Relaxed crystal structures

POI3 (P21/m), relaxed in optB86b-vdW:
{"group": "P2_1/m", "cell": {"a": 6.124, "b": 11.006, "c": 5.787, "beta": 110.66}, "sites": [["P", "2e", 0.9387, 0.25, 0.9212], ["I", "2e", 0.3594, 0.25, 0.0081], ["O", "2e", 0.8746, 0.25, 0.1474], ["I", "4f", 0.7772, 0.0725, 0.6573]]}

PSI3 (P21/m), relaxed in optB86b-vdW:
{"group": "P2_1/m", "cell": {"a": 6.197, "b": 11.106, "c": 6.357, "beta": 116.45}, "sites": [["P", "2e", 0.9764, 0.25, 0.9204], ["I", "2e", 0.4158, 0.25, 1.0161], ["S", "2e", 0.9374, 0.25, 0.2131], ["I", "4f", 0.779, 0.0731, 0.667]]}

POI3 (C2), relaxed in optB86b-vdW:
{"group": "C2", "cell": {"a": 12.7, "b": 5.43, "c": 11.348, "beta": 113.69}, "sites": [["P", "2a", 0, 0, 0], ["P", "2b", 0, 0.2662, 0.5], ["I", "4c", -0.0047, 0.2185, 0.1897], ["I", "4c", 0.1774, 0.7593, 0.0874], ["I", "4c", 0.1646, -0.0217, 0.5519], ["O", "4c", -0.0128, 0.4139, 0.3817]]}

P3O2I7 (Pm), relaxed in optB86b-vdW:
{"group": "Pm", "cell": {"a": 7.016, "b": 10.829, "c": 6.89, "beta": 121.9}, "sites": [["P", "1a", 0, 0, 0], ["P", "1a", 0.061, 0, 0.3536], ["P", "1b", 0.3255, 0.5, 1.0403], ["I", "2c", 0.1992, 0.1841, 1.0028], ["I", "1a", 0.5896, 0, 0.7037], ["I", "2c", 0.8437, 0.1857, 0.3142], ["I", "1b", 0.2862, 0.5, 0.3812], ["I", "1b", 0.9225, 0.5, 0.7182], ["O", "2c", 0.4324, 0.3795, 1.0374]]}

P3O2I7 (P1), relaxed in optB86b-vdW:
{"group": "P1", "cell": {"a": 7.135, "b": 11.12, "c": 7.058, "alpha": 99.55, "beta": 124.05, "gamma": 95.65}, "sites": [["P", "1a", 0, 0, 0], ["P", "1a", 0.0745, -0.0003, 0.3513], ["P", "1a", 0.2955, 0.517, 0.0479], ["I", "1a", 0.2455, 0.1958, 0.076], ["I", "1a", 0.1315, 0.8156, -0.0707], ["I", "1a", 0.5793, -0.0015, 0.6953], ["I", "1a", 0.9416, 0.1875, 0.4199], ["I", "1a", 0.774, 0.8143, 0.2217], ["I", "1a", 0.3078, 0.5871, 0.4098], ["I", "1a", 0.8647, 0.4372, 0.7319], ["O", "1a", 0.4226, 0.4137, 0.0773], ["O", "1a", 0.3622, 0.6295, -0.0146]]}

POI3 (P1), relaxed in optB86b-vdW:
{"group": "P1", "cell": {"a": 8.599, "b": 10.309, "c": 6.125, "alpha": 115.62, "beta": 45.96, "gamma": 108.36}, "sites": [["P", "1a", 0, 0, 0], ["P", "1a", 0.4876, 0.5407, 0.6986], ["I", "1a", 0.2286, 0.1499, 0.654], ["I", "1a", 0.22, 0.8515, 0.9142], ["I", "1a", 0.7522, 0.8547, 0.9133], ["I", "1a", 0.7846, 0.175, 0.54], ["I", "1a", 0.4237, 0.4791, 1.1075], ["I", "1a", 0.8676, 0.4856, 0.2087], ["O", "1a", 0.3433, 0.448, 0.6291], ["O", "1a", 0.4682, 0.7044, 0.8275]]}

P2O2I5Cl (P1), relaxed in optB86b-vdW:
{"group": "P1", "cell": {"a": 6.833, "b": 5.273, "c": 11.357, "alpha": 87.85, "beta": 111.21, "gamma": 66.75}, "sites": [["P", "1a", 0, 0, 0], ["P", "1a", -0.0076, 0.2825, 0.4935], ["I", "1a", 0.9914, 0.2228, 0.1877], ["I", "1a", 0.0032, 0.2271, 0.805], ["I", "1a", 0.365, 0.5665, 0.0891], ["I", "1a", 0.637, 0.9494, 0.9121], ["I", "1a", 0.3416, 0.8273, 0.5576], ["Cl", "1a", 0.7266, 0.1617, 0.4535], ["O", "1a", 0.9587, 0.4488, 0.3707], ["O", "1a", 0.0061, 0.4266, 0.6069]]}

P2OSI6 (P1), relaxed in optB86b-vdW:
{"group": "P1", "cell": {"a": 6.839, "b": 5.708, "c": 11.606, "alpha": 95.31, "beta": 113.23, "gamma": 65.74}, "sites": [["P", "1a", 0, 0, 0], ["P", "1a", -0.009, 0.3271, 0.5012], ["I", "1a", 1.0023, 0.238, 0.1887], ["I", "1a", -0.004, 0.2429, 0.8141], ["I", "1a", 0.3602, 0.6048, 0.0802], ["I", "1a", 0.6462, 0.9219, 0.9343], ["I", "1a", 0.3174, 0.8949, 0.5484], ["I", "1a", 0.6468, 0.2223, 0.4384], ["O", "1a", 0.9799, 0.4745, 0.3962], ["S", "1a", 0.0196, 0.5282, 0.6579]]}

(PHI3)(PO2I2) (P1), relaxed in optB86b-vdW:
{"group": "P1", "cell": {"a": 7.788, "b": 6.081, "c": 11.155, "alpha": 120.08, "beta": 127.71, "gamma": 55.11}, "sites": [["P", "1a", 0, 0, 0], ["P", "1a", -0.0575, 0.3704, 0.5685], ["I", "1a", 0.9873, 0.2691, 0.2487], ["I", "1a", -0.0786, 0.2484, 0.8463], ["I", "1a", 0.3857, 0.6258, 0.0591], ["H", "1a", 0.8292, 0.8824, 0.9105], ["I", "1a", 0.328, 0.9653, 0.6315], ["I", "1a", 0.6531, 0.1506, 0.3667], ["O", "1a", 0.9424, 0.5266, 0.4977], ["O", "1a", -0.1046, 0.5227, 0.7082]]}

(PHI3)(PO2I2) (P1), relaxed in r2SCAN+D4:
{"group": "P1", "cell": {"a": 10.286, "b": 7.794, "c": 11.466, "alpha": 138.07, "beta": 141.29, "gamma": 42.45}, "sites": [["P", "1a", 0, 0, 0], ["P", "1a", 0.8972, 0.3168, 0.5865], ["I", "1a", 0.9585, 0.2454, 0.2773], ["I", "1a", 0.9189, 0.2547, 0.8926], ["I", "1a", 0.3705, 0.6516, 0.0775], ["H", "1a", 0.8563, 0.8535, 0.833], ["I", "1a", 0.247, 0.899, 0.6239], ["I", "1a", 0.6009, 0.1278, 0.2732], ["O", "1a", 0.8939, 0.4713, 0.5518], ["O", "1a", 0.8723, 0.4737, 0.76]]}

PSI3 (P21/m), relaxed in r2SCAN+D4:
{"group": "P2_1/m", "cell": {"a": 6.311, "b": 11.247, "c": 6.465, "beta": 116.75}, "sites": [["P", "2e", 0.9694, 0.25, 0.9179], ["I", "2e", 0.3909, 0.25, 0.0022], ["S", "2e", 0.9304, 0.25, 0.1991], ["I", "4f", 0.785, 0.0777, 0.6669]]}

P2S2I4 (C2/m), relaxed in optB86b-vdW:
{"group": "C2/m", "cell": {"a": 6.552, "b": 12.023, "c": 6.962, "beta": 98.78}, "sites": [["P", "4i", 0.0059, 0, 0.3351], ["S", "4i", 0.2797, 0, 0.2656], ["I", "8j", 0.2172, 0.1634, 0.7599]]}
